Relaxed surfaces of TaVO5 (Pnma)

Miller indices refer to the conventional cell with roughly a = 11.9 Å, b = 5.5 Å, c = 6.9 Å. A slab's termination, or an adsorbate's site, needn't be the most stable one. Unless it was free, the lattice is the bulk crystal's, which may come from another functional.

A (100) slab with H2O added as an adsorbate (H2O21Ta4V4), relaxed in r2SCAN with the first 22 atoms held:
31
Lattice="5.55 0 0 0 6.9745 0 0 0 27.8747" pbc="T T F"
O 1.387 3.417 6.347
V 1.387 3.842 7.859
O 2.833 4.783 8.216
O 5.492 4.783 8.216
O 1.387 2.395 8.893
Ta 4.162 5.663 9.293
O 2.821 0.061 9.599
O 5.504 0.061 9.599
Ta 1.387 1.088 10.268
O 4.162 4.676 10.856
O 2.779 2.262 11.316
O 5.546 2.262 11.316
V 4.162 3.107 11.74
O 1.387 6.946 11.984
O 4.162 3.459 13.391
V 1.387 6.594 13.635
O 0.004 5.749 14.058
O 2.771 5.749 14.058
O 1.387 1.189 14.519
Ta 4.162 4.575 15.107
O 0.046 3.548 15.775
O 2.729 3.548 15.775
Ta 1.381 2.198 16.119
O 4.157 5.78 16.574
O 0.081 1.185 17.14
O 2.764 1.197 17.073
V 4.176 0.294 17.523
O 1.433 3.331 18.165
H 2.132 3.998 18.171
H 1.635 2.717 18.882
O 4.118 6.931 19.074
